Relaxed structures from a DFT study of Ti on Mo's site beside an adatom of H in free-standing monolayer 2H-MoTe2

They can include metastable forms and reference structures, such as a clean host or a free molecule. Learned potentials proposed many of the starting structures, and made any amorphous part.

A slab (HMo35Te72Ti, charge +2, net moment 1 μB), relaxed in r2SCAN+rVV10:
109
Lattice="21.2375 0 0 -10.6187 18.3922 0 0 0 20" pbc="T T F"
Te 3.533 2.032 8.206
Te 7.079 2.042 8.18
Te 10.622 2.044 8.156
Te 14.159 2.04 8.17
Te 17.706 2.04 8.194
Te 0.007 2.066 8.232
Te -1.771 5.126 8.157
Te 1.777 5.126 8.157
Te 5.313 5.105 8.177
Te 8.851 5.105 8.17
Te 12.391 5.107 8.169
Te 15.931 5.106 8.173
Te -3.542 8.176 8.167
Te 0.004 8.171 8.18
Te 3.545 8.172 8.17
Te 7.085 8.172 8.162
Te 10.623 8.173 8.171
Te 14.157 8.17 8.157
Te -5.306 11.232 8.169
Te -1.767 11.238 8.16
Te 1.769 11.24 8.16
Te 5.313 11.233 8.172
Te 8.853 11.237 8.18
Te 12.388 11.24 8.186
Te -7.067 14.29 8.173
Te -3.543 14.305 8.188
Te 0.003 14.3 8.159
Te 3.544 14.301 8.18
Te 7.074 14.29 8.17
Te 10.626 14.313 8.216
Te -8.818 17.348 8.232
Te 8.834 17.35 8.225
Te -5.294 17.363 8.166
Te -1.767 17.369 8.17
Te 1.768 17.37 8.169
Te 5.3 17.362 8.164
Mo 10.618 0.011 9.964
Mo -1.801 3.135 9.992
Mo 1.805 3.144 9.998
Mo 5.311 3.066 9.983
Mo 8.862 3.056 9.967
Mo 12.386 3.058 9.964
Mo 15.923 3.062 9.975
Mo -3.531 6.135 9.968
Mo 0.005 6.113 9.975
Mo 3.536 6.127 9.972
Mo 7.083 6.137 9.968
Mo 10.619 6.128 9.965
Mo 14.163 6.137 9.965
Mo -1.774 9.202 9.964
Mo 1.78 9.206 9.965
Mo 5.319 9.186 9.967
Mo 8.847 9.188 9.97
Mo 12.401 9.187 9.97
Mo 15.917 9.187 9.965
Mo -3.532 12.245 9.968
Mo 3.536 12.247 9.966
Mo -7.063 12.254 9.978
Mo -0.001 12.259 9.963
Mo 7.077 12.258 9.977
Mo 10.614 12.255 9.99
Mo -8.797 15.26 10.018
Mo -5.323 15.336 9.985
Mo -1.751 15.324 9.967
Mo 1.762 15.324 9.965
Mo 5.319 15.327 9.979
Mo 8.807 15.267 10.01
Mo -6.994 18.377 10.011
Mo -3.537 18.385 9.976
Mo 3.542 18.386 9.97
Mo 7.012 18.384 9.997
Ti 10.626 18.364 10.043
Te 7.094 2.045 11.769
Te 10.625 2.043 11.772
Te 14.149 2.042 11.768
Te 0.002 2.149 11.787
Te 3.552 2.054 11.791
Te 17.687 2.055 11.782
Te 5.319 5.118 11.77
Te 8.854 5.106 11.762
Te 12.39 5.107 11.759
Te 15.926 5.115 11.764
Te -1.78 5.152 11.798
Te 1.783 5.155 11.805
Te -3.542 8.181 11.763
Te 0.003 8.182 11.756
Te 3.544 8.179 11.764
Te 7.083 8.17 11.773
Te 10.623 8.166 11.764
Te 14.16 8.167 11.774
Te -5.295 11.221 11.77
Te -1.763 11.237 11.769
Te 1.766 11.24 11.769
Te 5.303 11.225 11.767
Te 8.842 11.222 11.777
Te 12.396 11.223 11.771
Te -7.033 14.253 11.814
Te -3.525 14.296 11.758
Te 0.005 14.297 11.77
Te 3.53 14.295 11.76
Te 7.044 14.264 11.806
Te 10.62 14.285 11.8
Te -8.681 17.276 11.844
Te 8.724 17.3 11.818
Te -5.246 17.356 11.815
Te -1.753 17.367 11.766
Te 1.761 17.368 11.761
Te 5.264 17.358 11.799
H 10.733 18.069 11.838

A slab (HMo35Te72Ti, charge +2, net moment 3 μB), relaxed in r2SCAN+rVV10:
109
Lattice="21.2375 0 0 -10.6187 18.3922 0 0 0 20" pbc="T T F"
Te 3.539 2.041 8.181
Te 7.081 2.044 8.183
Te 10.622 2.049 8.164
Te 14.159 2.045 8.182
Te 17.703 2.043 8.191
Te 0.005 2.071 8.235
Te -1.775 5.137 8.153
Te 1.778 5.131 8.16
Te 5.314 5.111 8.18
Te 8.853 5.111 8.177
Te 12.391 5.11 8.172
Te 15.927 5.113 8.179
Te -3.542 8.178 8.174
Te 0.002 8.176 8.187
Te 3.547 8.179 8.176
Te 7.086 8.175 8.163
Te 10.622 8.176 8.18
Te 14.156 8.173 8.167
Te -5.308 11.233 8.184
Te -1.766 11.242 8.171
Te 1.769 11.242 8.168
Te 5.31 11.232 8.18
Te 8.853 11.245 8.196
Te 12.392 11.244 8.191
Te -7.054 14.282 8.155
Te -3.54 14.309 8.197
Te 0.003 14.304 8.171
Te 3.543 14.306 8.197
Te 7.058 14.282 8.159
Te 10.622 14.318 8.198
Te -8.81 17.333 8.243
Te 8.818 17.337 8.245
Te -5.293 17.366 8.169
Te -1.764 17.376 8.178
Te 1.769 17.376 8.177
Te 5.289 17.363 8.161
Mo 3.632 0.017 10.003
Mo 10.622 0.016 9.972
Mo 17.602 -0.001 9.997
Mo -1.804 3.15 9.987
Mo 1.822 3.134 9.988
Mo 5.301 3.063 9.979
Mo 8.859 3.061 9.972
Mo 12.382 3.065 9.972
Mo 15.93 3.069 9.979
Mo -3.532 6.133 9.974
Mo -0.001 6.112 9.976
Mo 3.536 6.133 9.974
Mo 7.081 6.144 9.972
Mo 10.626 6.13 9.972
Mo 14.157 6.139 9.973
Mo -1.776 9.204 9.973
Mo 1.779 9.208 9.972
Mo 5.327 9.186 9.973
Mo 8.841 9.189 9.977
Mo 12.4 9.196 9.978
Mo 15.919 9.183 9.974
Mo 3.535 12.246 9.976
Mo -7.072 12.277 9.984
Mo -3.532 12.251 9.976
Mo 0.004 12.261 9.973
Mo 7.067 12.271 9.983
Mo 10.628 12.282 9.991
Mo -8.779 15.215 10.009
Mo 8.791 15.225 10.007
Mo -5.336 15.332 9.989
Mo -1.755 15.333 9.975
Mo 1.759 15.334 9.975
Mo 5.335 15.336 9.987
Mo -3.541 18.385 9.979
Mo 3.545 18.386 9.979
Ti 10.633 18.351 10.017
Te 7.088 2.049 11.769
Te 10.622 2.049 11.779
Te 14.152 2.049 11.77
Te 0.004 2.117 11.762
Te 3.55 2.062 11.799
Te 17.693 2.059 11.784
Te 1.782 5.147 11.797
Te 5.316 5.118 11.768
Te 8.854 5.111 11.766
Te 12.39 5.11 11.772
Te 15.925 5.119 11.771
Te -1.778 5.151 11.804
Te -3.541 8.179 11.772
Te 0.002 8.18 11.76
Te 3.546 8.18 11.769
Te 7.083 8.171 11.785
Te 10.621 8.17 11.77
Te 14.159 8.17 11.782
Te -5.299 11.224 11.771
Te -1.763 11.239 11.777
Te 1.767 11.24 11.779
Te 5.302 11.223 11.774
Te 8.847 11.233 11.771
Te 12.396 11.232 11.777
Te -7.03 14.255 11.835
Te -3.527 14.302 11.764
Te 0.003 14.302 11.777
Te 3.532 14.3 11.762
Te 7.036 14.258 11.825
Te 10.62 14.299 11.806
Te -8.666 17.266 11.847
Te 8.698 17.279 11.826
Te -5.255 17.363 11.812
Te -1.755 17.375 11.772
Te 1.761 17.376 11.773
Te 5.26 17.362 11.815
H 10.675 17.736 11.785

A slab (HMo35Te72Ti, charge +2, net moment 1 μB), relaxed in r2SCAN+rVV10:
109
Lattice="21.2375 0 0 -10.6187 18.3922 0 0 0 20" pbc="T T F"
Te 3.542 2.037 8.188
Te 7.081 2.044 8.181
Te 10.623 2.045 8.156
Te 14.166 2.041 8.177
Te 17.71 2.036 8.2
Te 0.007 2.058 8.224
Te -1.769 5.124 8.159
Te 1.78 5.115 8.177
Te 5.317 5.107 8.175
Te 8.856 5.107 8.168
Te 12.393 5.107 8.17
Te 15.933 5.109 8.169
Te -3.537 8.174 8.171
Te 0.007 8.173 8.174
Te 3.548 8.175 8.168
Te 7.087 8.171 8.162
Te 10.625 8.174 8.172
Te 14.161 8.171 8.161
Te -5.305 11.235 8.174
Te -1.763 11.238 8.161
Te 1.771 11.239 8.161
Te 5.316 11.233 8.171
Te 8.857 11.24 8.187
Te 12.392 11.239 8.182
Te -7.061 14.287 8.163
Te -3.538 14.305 8.184
Te 0.004 14.302 8.16
Te 3.548 14.304 8.188
Te 7.067 14.287 8.155
Te 10.626 14.318 8.222
Te -8.822 17.345 8.223
Te 8.829 17.345 8.238
Te -5.302 17.367 8.184
Te -1.762 17.369 8.165
Te 1.769 17.372 8.169
Te 5.297 17.359 8.155
Mo 3.595 0.017 10.01
Mo 10.619 0.013 9.964
Mo -1.785 3.131 9.993
Mo 1.816 3.099 9.998
Mo 5.306 3.068 9.981
Mo 8.865 3.06 9.966
Mo 12.385 3.057 9.965
Mo 15.931 3.075 9.977
Mo -3.532 6.128 9.97
Mo -0.003 6.127 9.975
Mo 3.549 6.137 9.972
Mo 7.088 6.135 9.967
Mo 10.623 6.13 9.965
Mo 14.166 6.134 9.966
Mo -1.765 9.202 9.965
Mo 1.78 9.203 9.966
Mo 5.322 9.189 9.967
Mo 8.846 9.186 9.971
Mo 12.403 9.19 9.971
Mo 15.923 9.188 9.966
Mo -3.526 12.249 9.968
Mo 3.538 12.242 9.967
Mo -7.07 12.26 9.979
Mo 0.004 12.261 9.964
Mo 7.074 12.268 9.977
Mo 10.628 12.257 9.99
Mo 8.782 15.244 10.009
Mo -8.776 15.265 10.013
Mo -5.323 15.319 9.984
Mo -1.753 15.327 9.967
Mo 1.76 15.329 9.965
Mo 5.336 15.334 9.98
Ti -10.592 18.371 10.04
Mo -3.521 18.385 9.974
Mo 3.547 18.379 9.971
Mo 6.988 18.379 9.999
Te 7.095 2.046 11.765
Te 10.625 2.044 11.773
Te 14.155 2.043 11.764
Te 0.005 2.133 11.792
Te 3.562 2.059 11.806
Te 17.691 2.052 11.78
Te -1.777 5.15 11.798
Te 1.786 5.142 11.785
Te 5.323 5.119 11.771
Te 8.858 5.107 11.763
Te 12.392 5.106 11.76
Te 15.928 5.118 11.771
Te -3.537 8.179 11.762
Te 0.007 8.184 11.763
Te 3.547 8.181 11.767
Te 7.084 8.169 11.774
Te 10.625 8.168 11.765
Te 14.164 8.167 11.773
Te -5.294 11.225 11.767
Te -1.759 11.237 11.769
Te 1.768 11.239 11.769
Te 5.305 11.225 11.768
Te 8.847 11.226 11.771
Te 12.4 11.223 11.777
Te -7.03 14.253 11.82
Te -3.522 14.297 11.761
Te 0.005 14.299 11.769
Te 3.534 14.297 11.754
Te 7.036 14.258 11.822
Te 10.623 14.294 11.791
Te -8.686 17.283 11.845
Te 8.709 17.288 11.813
Te -5.255 17.361 11.794
Te -1.75 17.367 11.769
Te 1.761 17.371 11.763
Te 5.258 17.354 11.811
H 10.679 17.991 11.828

A slab (HMo35Te72Ti, charge +2, net moment 1 μB), relaxed in r2SCAN+rVV10:
109
Lattice="21.2375 0 0 -10.6187 18.3922 0 0 0 20" pbc="T T F"
Te 7.092 2.047 7.52
Te 10.618 2.045 7.515
Te 14.16 2.037 7.534
Te 0.008 2.089 7.504
Te 3.558 2.05 7.5
Te 17.696 2.058 7.512
Te -1.774 5.131 7.507
Te 1.789 5.113 7.534
Te 5.322 5.113 7.52
Te 8.857 5.11 7.504
Te 12.388 5.107 7.519
Te 15.923 5.113 7.519
Te -3.537 8.177 7.519
Te 0.007 8.177 7.518
Te 3.546 8.181 7.505
Te 7.083 8.167 7.516
Te 10.62 8.169 7.519
Te 14.161 8.172 7.505
Te -5.303 11.234 7.519
Te -1.762 11.24 7.509
Te 1.773 11.237 7.516
Te 5.311 11.227 7.52
Te 8.847 11.238 7.534
Te 12.393 11.227 7.52
Te -7.06 14.285 7.509
Te -3.53 14.303 7.518
Te 0.003 14.303 7.515
Te 3.551 14.307 7.547
Te 7.053 14.269 7.479
Te 10.634 14.289 7.513
Te -8.801 17.348 7.503
Te -5.294 17.379 7.533
Te -1.758 17.366 7.505
Te 1.763 17.372 7.519
Te 5.269 17.359 7.478
Te 8.835 17.358 7.666
Mo 3.554 0.043 9.323
Mo 7.117 0 9.315
Mo 10.614 0.001 9.316
Mo 17.503 0.046 9.333
Ti 0.198 0.109 9.338
Mo 1.817 3.05 9.323
Mo -1.792 3.111 9.323
Mo 5.311 3.063 9.316
Mo 8.857 3.081 9.314
Mo 12.385 3.059 9.317
Mo 15.942 3.071 9.322
Mo -0.008 6.132 9.316
Mo 7.1 6.123 9.314
Mo 10.615 6.125 9.314
Mo 14.158 6.141 9.314
Mo 17.697 6.128 9.316
Mo 3.562 6.158 9.315
Mo -1.764 9.205 9.313
Mo 1.782 9.194 9.314
Mo 5.311 9.185 9.316
Mo 8.846 9.191 9.317
Mo 12.401 9.184 9.315
Mo 15.921 9.189 9.313
Mo 3.545 12.243 9.318
Mo -7.077 12.256 9.316
Mo -3.527 12.255 9.313
Mo 0.003 12.26 9.314
Mo 7.064 12.274 9.326
Mo 10.633 12.263 9.324
Mo 8.795 15.127 9.334
Mo -8.818 15.28 9.324
Mo -5.309 15.314 9.316
Mo -1.762 15.332 9.314
Mo 1.759 15.335 9.318
Mo 5.36 15.352 9.326
Mo 3.546 18.366 9.325
Te 8.822 17.351 10.855
Te 7.095 2.047 11.11
Te 10.615 2.045 11.115
Te 14.153 2.042 11.108
Te 3.565 2.054 11.141
Te 17.69 2.078 11.139
Te -1.775 5.14 11.129
Te 1.791 5.121 11.101
Te 5.324 5.115 11.11
Te 8.857 5.11 11.123
Te 12.387 5.109 11.11
Te 15.92 5.122 11.115
Te -3.537 8.18 11.108
Te 0.006 8.18 11.111
Te 3.544 8.18 11.125
Te 7.082 8.164 11.115
Te 10.622 8.167 11.111
Te 14.163 8.172 11.122
Te -5.3 11.232 11.109
Te -1.762 11.24 11.117
Te 1.769 11.235 11.115
Te 5.303 11.219 11.12
Te 8.849 11.229 11.11
Te 12.4 11.22 11.115
Te -7.051 14.28 11.129
Te -3.528 14.301 11.11
Te -0.001 14.301 11.116
Te 3.542 14.303 11.095
Te 10.648 14.275 11.14
Te -5.285 17.377 11.102
Te -1.759 17.365 11.124
Te 1.752 17.37 11.119
Te 0.012 2.111 11.154
Te 7.039 14.256 11.178
Te -8.781 17.341 11.155
Te 5.251 17.355 11.177
H 8.589 17.219 12.522

A slab (HMo35Te72Ti, charge +2, net moment 3 μB), relaxed in r2SCAN+rVV10:
109
Lattice="21.2375 0 0 -10.6187 18.3922 0 0 0 20" pbc="T T F"
Te -5.274 17.354 8.146
Te 3.531 2.043 8.204
Te 7.08 2.042 8.183
Te 10.618 2.047 8.184
Te 14.157 2.04 8.225
Te -0.005 2.094 8.226
Te -1.779 5.135 8.183
Te 1.776 5.147 8.154
Te 5.306 5.113 8.178
Te 8.844 5.108 8.186
Te 12.381 5.103 8.197
Te 15.922 5.103 8.209
Te -3.548 8.174 8.19
Te -0.004 8.178 8.191
Te 3.543 8.178 8.183
Te 7.078 8.171 8.177
Te 10.611 8.172 8.182
Te 14.149 8.168 8.178
Te -5.311 11.228 8.181
Te -1.769 11.24 8.175
Te 1.766 11.238 8.181
Te 5.306 11.234 8.194
Te 8.836 11.237 8.193
Te 12.384 11.233 8.189
Te -7.052 14.277 8.152
Te -3.537 14.3 8.194
Te 0 14.301 8.186
Te 3.533 14.301 8.213
Te 7.046 14.284 8.192
Te 10.61 14.31 8.22
Te -8.807 17.342 8.222
Te -1.764 17.373 8.184
Te 1.76 17.371 8.204
Te 17.699 2.026 8.27
Te 5.287 17.365 8.269
Te 8.794 17.356 8.286
Ti 0.02 0.018 10.021
Mo 10.609 0.012 9.991
Mo 14.117 -0.001 10.033
Mo 5.314 3.074 9.979
Mo 8.85 3.06 9.983
Mo 12.373 3.059 10.003
Mo 15.919 3.077 10.031
Mo -1.795 3.151 10.022
Mo 1.795 3.173 9.994
Mo -3.539 6.137 9.997
Mo 0.009 6.124 9.987
Mo 3.532 6.132 9.98
Mo 7.069 6.133 9.98
Mo 10.61 6.134 9.984
Mo 14.15 6.14 9.992
Mo -1.778 9.207 9.981
Mo 1.772 9.199 9.98
Mo 5.316 9.188 9.983
Mo 8.84 9.191 9.984
Mo 12.387 9.186 9.981
Mo 15.912 9.189 9.982
Mo -3.539 12.244 9.978
Mo 3.528 12.245 9.992
Mo 10.613 12.246 9.99
Mo -7.073 12.265 9.981
Mo -0.004 12.257 9.983
Mo 7.069 12.259 10.002
Mo -8.769 15.243 9.993
Mo 8.78 15.243 10.03
Mo -5.325 15.334 9.98
Mo -1.762 15.33 9.982
Mo 1.751 15.323 10
Mo 5.305 15.294 10.033
Mo -6.969 18.363 9.984
Mo -3.547 18.38 9.979
Mo 7.013 18.388 10.127
Te 3.544 2.043 11.766
Te 7.077 2.041 11.775
Te 10.598 2.048 11.798
Te 0.022 2.113 11.8
Te 14.129 2.059 11.82
Te 17.705 2.176 11.843
Te 5.308 5.113 11.78
Te 8.839 5.11 11.777
Te 12.372 5.118 11.786
Te 15.911 5.147 11.804
Te -1.765 5.176 11.82
Te 1.785 5.158 11.819
Te -3.547 8.192 11.783
Te -0.001 8.186 11.773
Te 3.542 8.177 11.778
Te 7.078 8.166 11.786
Te 10.612 8.173 11.782
Te 14.147 8.18 11.79
Te -5.309 11.23 11.779
Te -1.773 11.24 11.785
Te 1.756 11.228 11.787
Te 5.298 11.217 11.789
Te 8.846 11.222 11.789
Te 12.394 11.227 11.777
Te -7.037 14.271 11.817
Te -3.539 14.298 11.765
Te -0.018 14.292 11.791
Te 3.499 14.264 11.804
Te 10.644 14.277 11.788
Te -8.766 17.333 11.776
Te 8.938 17.282 11.831
Te -5.267 17.352 11.814
Te -1.778 17.37 11.782
Te 1.709 17.36 11.81
Te 7.048 14.248 11.853
Te 5.142 17.283 11.853
H 7.017 18.318 11.854

A slab (HMo35Te72Ti, net moment 1 μB), relaxed in r2SCAN+rVV10:
109
Lattice="21.2375 0 0 -10.6187 18.3922 0 0 0 20" pbc="T T F"
Te -1.769 5.135 8.145
Te 5.289 17.356 8.147
Te 3.541 2.039 8.191
Te 7.081 2.043 8.173
Te 10.619 2.044 8.162
Te 14.165 2.039 8.168
Te 17.718 2.033 8.211
Te 0.006 2.062 8.226
Te 1.776 5.115 8.179
Te 5.31 5.104 8.179
Te 8.851 5.109 8.163
Te 12.393 5.107 8.167
Te 15.934 5.107 8.167
Te -3.539 8.177 8.168
Te 0.004 8.175 8.171
Te 3.543 8.179 8.159
Te 7.082 8.173 8.166
Te 10.62 8.174 8.167
Te 14.158 8.175 8.163
Te -5.307 11.239 8.167
Te -1.769 11.243 8.16
Te 1.77 11.24 8.163
Te 5.308 11.234 8.162
Te 8.854 11.244 8.184
Te 12.39 11.239 8.177
Te -7.081 14.299 8.188
Te -3.543 14.307 8.174
Te -0.002 14.304 8.161
Te 3.543 14.302 8.176
Te 7.074 14.294 8.176
Te 10.624 14.312 8.211
Te -8.837 17.357 8.203
Te -5.314 17.376 8.194
Te -1.769 17.369 8.163
Te 1.768 17.369 8.167
Te 8.831 17.352 8.228
Mo 3.558 0.014 10.006
Mo 7.101 0.001 9.97
Mo 10.618 0.001 9.958
Mo 1.819 3.1 9.993
Mo 5.317 3.057 9.977
Mo 8.855 3.068 9.961
Mo 12.389 3.057 9.958
Mo 15.921 3.072 9.969
Mo -1.771 3.162 9.985
Mo -3.53 6.131 9.963
Mo -0.013 6.132 9.969
Mo 7.087 6.131 9.961
Mo 10.62 6.129 9.959
Mo 14.166 6.134 9.959
Mo 3.541 6.154 9.966
Mo -5.31 9.195 9.959
Mo -1.768 9.206 9.958
Mo 1.779 9.199 9.959
Mo 5.308 9.195 9.96
Mo 8.85 9.19 9.964
Mo 12.391 9.19 9.964
Mo -7.069 12.245 9.973
Mo -3.534 12.257 9.962
Mo -0.001 12.262 9.957
Mo 3.54 12.251 9.96
Mo 7.06 12.25 9.97
Mo 10.63 12.255 9.985
Mo -8.825 15.301 10.012
Mo -5.305 15.318 9.978
Mo -1.764 15.326 9.961
Mo 1.762 15.323 9.959
Mo 5.308 15.336 9.973
Mo 8.821 15.263 10.004
Ti -10.586 18.361 10.034
Mo 3.544 18.383 9.964
Mo 6.987 18.35 9.989
Te 12.392 5.107 11.749
Te 7.097 2.046 11.764
Te 10.621 2.043 11.755
Te 14.155 2.042 11.758
Te 17.701 2.047 11.75
Te 0.002 2.144 11.78
Te 3.561 2.062 11.796
Te 1.781 5.145 11.772
Te 5.316 5.118 11.756
Te 8.854 5.11 11.756
Te 15.929 5.115 11.759
Te -1.778 5.16 11.798
Te -3.538 8.181 11.751
Te 0.003 8.186 11.752
Te 3.543 8.186 11.764
Te 7.08 8.172 11.756
Te 10.62 8.168 11.757
Te 14.161 8.171 11.757
Te -5.295 11.228 11.761
Te -1.765 11.241 11.758
Te 1.767 11.24 11.754
Te 5.298 11.227 11.764
Te 8.844 11.228 11.761
Te 12.398 11.222 11.769
Te -7.048 14.263 11.787
Te -3.526 14.298 11.761
Te 0 14.301 11.757
Te 3.529 14.296 11.752
Te 7.044 14.267 11.788
Te 10.619 14.283 11.793
Te 8.724 17.299 11.802
Te -5.267 17.369 11.775
Te -1.755 17.366 11.761
Te 1.761 17.368 11.752
Te 5.255 17.352 11.803
H 10.733 18.074 11.838
Te -8.7 17.29 11.855

A slab (HMo35Te72Ti, net moment 1 μB), relaxed in r2SCAN+rVV10:
109
Lattice="21.2375 0 0 -10.6187 18.3922 0 0 0 20" pbc="T T F"
Te 1.772 5.137 8.146
Te -5.287 17.359 8.147
Te 3.522 2.037 8.212
Te 7.075 2.042 8.169
Te 10.621 2.047 8.161
Te 14.159 2.046 8.173
Te 17.7 2.042 8.189
Te -0.003 2.063 8.225
Te -1.773 5.117 8.181
Te 5.307 5.11 8.166
Te 8.848 5.11 8.167
Te 12.389 5.112 8.163
Te 15.931 5.107 8.179
Te -3.541 8.181 8.159
Te -0.002 8.178 8.17
Te 3.541 8.179 8.167
Te 7.082 8.177 8.162
Te 10.62 8.177 8.166
Te 14.158 8.176 8.166
Te -5.306 11.236 8.163
Te -1.768 11.242 8.162
Te 1.771 11.245 8.159
Te 5.309 11.241 8.165
Te 8.851 11.242 8.176
Te 12.386 11.247 8.184
Te -7.071 14.296 8.175
Te -3.541 14.305 8.177
Te 0.004 14.307 8.16
Te 3.545 14.31 8.172
Te 7.082 14.301 8.185
Te 10.616 14.316 8.214
Te -8.827 17.354 8.23
Te -1.766 17.372 8.166
Te 1.771 17.372 8.162
Te 5.317 17.379 8.194
Te 8.839 17.359 8.203
Mo 10.622 0.004 9.957
Mo 14.139 0.003 9.968
Mo 17.682 0.02 10.005
Mo 5.319 3.076 9.969
Mo 8.851 3.06 9.958
Mo 12.385 3.071 9.96
Mo 15.924 3.06 9.977
Mo 19.421 3.097 9.993
Mo 1.773 3.162 9.986
Mo 0.017 6.136 9.969
Mo 3.534 6.134 9.962
Mo 7.074 6.137 9.958
Mo 10.62 6.132 9.958
Mo 14.153 6.134 9.961
Mo -3.54 6.157 9.967
Mo -5.306 9.197 9.961
Mo -1.775 9.202 9.959
Mo 1.77 9.208 9.957
Mo 5.313 9.197 9.958
Mo 8.848 9.193 9.963
Mo 12.391 9.193 9.964
Mo 7.071 12.248 9.972
Mo -7.057 12.254 9.971
Mo -3.538 12.253 9.96
Mo 0.003 12.265 9.956
Mo 3.536 12.26 9.96
Mo 10.61 12.257 9.985
Mo -8.813 15.265 10.005
Mo -5.308 15.338 9.974
Mo -1.759 15.327 9.959
Mo 1.767 15.329 9.96
Mo 5.308 15.319 9.977
Mo 8.823 15.303 10.011
Mo -6.983 18.355 9.99
Mo -3.541 18.385 9.964
Ti 10.589 18.364 10.034
Te 8.848 5.11 11.749
Te 7.086 2.045 11.757
Te 10.619 2.046 11.755
Te 14.143 2.049 11.763
Te 0.002 2.143 11.781
Te 3.54 2.051 11.752
Te 17.679 2.064 11.797
Te -1.778 5.146 11.77
Te 5.312 5.119 11.759
Te 12.385 5.113 11.756
Te 15.924 5.12 11.756
Te 1.781 5.163 11.797
Te -3.54 8.188 11.764
Te -0.001 8.19 11.753
Te 3.541 8.184 11.75
Te 7.078 8.174 11.756
Te 10.619 8.171 11.756
Te 14.16 8.174 11.757
Te -5.296 11.229 11.764
Te -1.764 11.243 11.754
Te 1.767 11.244 11.756
Te 5.298 11.23 11.76
Te 8.841 11.225 11.769
Te 12.396 11.231 11.761
Te -7.04 14.269 11.791
Te -3.526 14.299 11.752
Te 0.003 14.303 11.756
Te 3.528 14.3 11.76
Te 7.049 14.265 11.787
Te 10.62 14.287 11.792
Te -8.72 17.301 11.803
Te -5.252 17.355 11.804
Te -1.758 17.371 11.752
Te 1.758 17.369 11.76
Te 5.27 17.371 11.772
H 10.517 18.062 11.838
Te 8.702 17.293 11.854

A slab (HMo35Te72Ti, net moment 1 μB), relaxed in r2SCAN+rVV10:
109
Lattice="21.2375 0 0 -10.6187 18.3922 0 0 0 20" pbc="T T F"
Te -7.047 14.285 8.145
Te 7.077 2.045 8.184
Te 10.619 2.047 8.194
Te 14.16 2.039 8.22
Te -0.004 2.072 8.199
Te 3.536 2.054 8.181
Te -1.771 5.119 8.198
Te 1.774 5.115 8.191
Te 5.309 5.115 8.182
Te 8.847 5.112 8.178
Te 12.386 5.106 8.192
Te 15.928 5.103 8.213
Te -3.539 8.174 8.185
Te 0.001 8.177 8.184
Te 3.539 8.18 8.175
Te 7.077 8.177 8.178
Te 10.614 8.179 8.189
Te 14.156 8.172 8.18
Te -5.308 11.235 8.186
Te -1.767 11.239 8.174
Te 1.767 11.238 8.177
Te 5.308 11.24 8.198
Te 12.387 11.246 8.183
Te 8.839 11.25 8.191
Te -3.533 14.306 8.182
Te 0.001 14.304 8.188
Te 3.531 14.302 8.205
Te 7.043 14.295 8.184
Te 10.613 14.336 8.246
Te -8.821 17.358 8.213
Te -5.297 17.37 8.182
Te -1.765 17.37 8.171
Te 1.759 17.371 8.195
Te 17.704 2.032 8.28
Te 5.294 17.366 8.274
Te 8.808 17.373 8.287
Mo 3.594 0.028 9.984
Ti 0.034 0.055 10.025
Mo -1.767 3.12 10.026
Mo 1.801 3.088 9.995
Mo 5.306 3.072 9.976
Mo 8.845 3.073 9.977
Mo 12.384 3.069 9.997
Mo 15.91 3.077 10.029
Mo -3.536 6.149 9.995
Mo 0.003 6.144 9.985
Mo 7.083 6.136 9.974
Mo 10.613 6.131 9.979
Mo 14.147 6.141 9.988
Mo 3.543 6.152 9.977
Mo -1.77 9.205 9.976
Mo 1.773 9.202 9.975
Mo 5.307 9.189 9.978
Mo 8.836 9.203 9.979
Mo 12.395 9.203 9.977
Mo 15.924 9.19 9.977
Mo 10.619 12.245 9.987
Mo -7.077 12.273 9.977
Mo -3.529 12.258 9.972
Mo -0.002 12.255 9.976
Mo 3.522 12.251 9.986
Mo 7.073 12.273 9.999
Mo -8.734 15.278 9.992
Mo -5.315 15.31 9.975
Mo -1.767 15.335 9.975
Mo 1.758 15.328 9.993
Mo 5.297 15.285 10.025
Mo 8.749 15.265 10.03
Mo -3.52 18.382 9.974
Mo -0.014 18.387 9.984
Mo 3.487 18.389 10.024
Mo 7.025 18.39 10.124
Te 7.076 2.043 11.765
Te 10.6 2.047 11.777
Te 0.027 2.092 11.835
Te 3.554 2.055 11.787
Te 14.129 2.054 11.815
Te 17.708 2.179 11.831
Te 1.785 5.129 11.779
Te 5.311 5.116 11.768
Te 8.843 5.113 11.774
Te 12.375 5.12 11.782
Te 15.915 5.149 11.794
Te -1.757 5.164 11.805
Te -3.539 8.194 11.78
Te 0.004 8.189 11.772
Te 3.538 8.18 11.777
Te 7.076 8.172 11.775
Te 10.615 8.18 11.766
Te 14.154 8.184 11.779
Te -5.304 11.238 11.764
Te -1.77 11.241 11.775
Te 1.757 11.23 11.779
Te 5.298 11.223 11.775
Te 8.848 11.234 11.784
Te 12.397 11.239 11.776
Te -7.03 14.277 11.817
Te -3.533 14.303 11.765
Te -0.016 14.295 11.774
Te 3.498 14.268 11.798
Te 10.648 14.302 11.76
Te -8.775 17.348 11.786
Te 5.153 17.291 11.832
Te 8.956 17.3 11.829
Te -5.286 17.366 11.772
Te -1.778 17.367 11.782
Te 1.711 17.36 11.804
H 7.062 18.326 11.847
Te 7.04 14.259 11.855
